Relaxed surfaces of Bi4Si3O12 (I-43d)

Miller indices refer to the conventional cell with roughly a = 10.3 Å. A slab's termination, or an adsorbate's site, needn't be the most stable one. Unless it was free, the lattice is the bulk crystal's, which may come from another functional.

A (110) slab (16 Bi, 48 O and 12 Si atoms), relaxed in r2SCAN:
76
Lattice="8.929 0 0 -2.9763 8.4183 0 0 0 30.2062" pbc="T T F"
O 4.122 6.032 7.531
Bi 3.24 8.034 8.266
O 7.392 1.324 8.453
O 6.682 5.854 8.637
Si 5.076 5.803 8.808
Bi 2.481 3.337 9.145
O 0.793 2.135 9.512
O 4.642 7.177 9.644
O -0.109 7.787 9.566
Si 8.125 2.014 9.729
O 4.622 4.48 9.68
O 7.458 3.481 10.033
Bi -0.819 5.701 10.118
O 3.666 1.942 10.185
O 2.364 8.367 10.348
Si 3.734 0.313 10.523
O 1.833 4.475 10.793
O 7.889 1.197 11.143
Bi 5.494 3.443 11.383
O 6.565 5.445 11.834
Bi 4.062 7.714 11.776
O 3.246 0.203 12.071
Si 2.266 4.791 12.345
Bi 1.008 1.511 12.606
O 3.833 4.39 12.577
O 2.07 6.375 12.641
O -2.634 7.851 12.816
Si -2.175 6.348 13.228
O 6.049 0.602 13.279
O 1.336 3.902 13.353
O -0.629 6.275 13.7
Bi 0.98 7.794 13.911
O -0.581 1.91 14.033
O 6.023 3.119 14.018
Si 6.749 1.685 14.275
O 2.159 1.106 14.415
O 5.782 5.882 14.439
Bi 0.054 4.247 15.124
Bi 4.519 4.247 15.082
O 6.624 1.106 15.791
O 1.317 5.882 15.768
Si 2.284 1.685 15.931
O 3.884 1.91 16.173
O 1.559 3.119 16.189
Bi 5.444 7.794 16.295
O 3.835 6.275 16.506
O 1.585 0.602 16.927
O 5.8 3.902 16.853
Si 2.29 6.348 16.978
O 1.83 7.851 17.39
Bi 5.472 1.511 17.6
O -0.631 4.39 17.629
O 6.534 6.375 17.565
Si 6.731 4.791 17.861
O 7.71 0.203 18.135
O 2.101 5.445 18.372
Bi -0.402 7.714 18.43
Bi 1.029 3.443 18.824
O 3.425 1.197 19.063
O 6.297 4.475 19.414
Si 8.198 0.313 19.683
O -2.101 8.367 19.858
O 8.13 1.942 20.022
Bi 3.646 5.701 20.089
O 2.993 3.481 20.173
Si 3.66 2.014 20.477
O 0.157 4.48 20.527
O 0.178 7.177 20.562
O 4.355 7.787 20.64
O 5.257 2.135 20.694
Bi 6.945 3.337 21.061
Si 0.612 5.803 21.399
O 2.218 5.854 21.57
O 2.928 1.324 21.753
Bi -1.225 8.034 21.94
O -0.342 6.032 22.676

A (211) slab (24 Bi, 72 O and 18 Si atoms), relaxed in r2SCAN with the first 44 atoms held:
114
Lattice="8.929 0 0 0 14.581 0 0 0 27.1692" pbc="T T F"
Bi 5.453 9.713 11.439
Bi 0.989 12.159 11.439
Bi 3.965 0 11.453
Bi 8.43 7.29 11.453
O 1.693 8.689 11.521
O 6.158 13.182 11.521
O 8.809 1.981 11.794
O 4.344 5.309 11.794
Bi 2.986 3.645 12.145
Bi 7.451 3.645 12.145
O 2.319 1.136 12.312
O 6.784 6.154 12.312
O 4.67 7.873 12.299
O 0.205 13.998 12.299
O 7.646 8.955 12.616
O 3.182 12.917 12.616
Si 0.744 0.911 12.671
Si 5.209 6.379 12.671
O 3.548 10.353 13.091
O 8.013 11.518 13.091
O 5.037 0.528 13.272
O 0.572 6.762 13.272
Bi 2.477 8.513 13.544
Bi 6.942 13.358 13.544
Si 8.185 10.024 13.724
Si 3.72 11.847 13.724
O 4.344 3.117 13.762
O 8.809 4.173 13.762
O 0.831 9.825 14.098
O 5.296 12.046 14.098
Si 5.209 1.823 14.25
O 6.784 2.247 14.235
O 2.319 5.044 14.235
Si 0.744 5.468 14.25
O 0.572 1.111 14.281
O 5.037 6.18 14.281
O 7.321 9.8 15.089
O 2.856 12.072 15.089
Bi 8.43 2.422 15.648
Bi 3.965 4.868 15.648
Bi 2.477 0 15.662
O 4.67 1.399 15.73
O 0.205 5.892 15.73
Bi 6.942 7.29 15.662
Bi 1.38 6.869 7.361
O 3.153 5.736 7.451
O 1.015 12.642 7.706
Bi 2.593 2.514 7.769
O 6.184 9.867 7.767
O 5.978 7.146 7.855
O 1.823 0.567 8.106
O 8.374 8.533 8.149
Bi 4.273 10.95 8.146
O 3.625 13.039 8.146
Bi 8.682 10.955 8.152
O 0.34 5.488 8.433
Si 6.76 8.455 8.393
Si 2.128 13.563 8.443
O 4.418 1.861 8.502
O 8.916 2.867 8.553
Bi 4.484 6.154 9.039
O 2.173 7.844 9.05
O 6.85 13.998 9.034
O 5.387 4.256 9.101
Si 0.552 4.178 9.355
O 2.146 3.721 9.545
O 1.348 10.399 9.493
Bi 8.358 1.018 9.569
Si 5.214 2.743 9.618
O 5.516 11.658 9.637
Si 2.195 9.112 10.032
O 3.743 9.69 10.01
Si 6.64 12.772 10.023
O 6.674 2.154 10.05
O 6.54 8.478 10.06
O 8.072 11.895 10.094
O 1.891 13.519 10.095
O 8.853 4.596 10.804
O 4.4 2.497 11.026
O 7.234 12.553 15.978
Bi 5.801 10.832 16.127
O 2.819 9.279 16.215
O 5.231 8.525 16.264
O 0.79 13.354 16.312
O 3.147 6.704 16.399
Bi 1.507 10.936 16.401
O 7.632 0.538 16.549
O 2.042 3.948 16.62
O 5.987 5.832 16.827
Si 8.173 13.602 16.821
Si 3.758 8.11 16.883
O 1.531 1.439 16.96
O 8.029 8.158 17.365
O 6.335 3.325 17.465
O 3.664 14.033 17.466
Bi 5.36 1.462 17.772
Si 2.117 2.752 17.773
Bi 0.974 5.478 17.857
Si 6.453 4.859 18.049
O 2.847 11.521 18.039
O 6.537 10.333 18.151
O 3.624 2.469 18.283
Si 3.864 12.687 18.269
O 8.109 13.165 18.397
O 7.947 5.18 18.487
O 3.852 8.103 18.51
Si 7.557 9.034 18.614
O 1.16 3.455 18.854
O 5.126 12.591 19.174
O 5.403 5.227 19.254
O 8.65 10.015 19.326
Bi 7.284 11.743 19.629
O 6.716 8.172 19.713
Bi 4.952 7.13 19.984
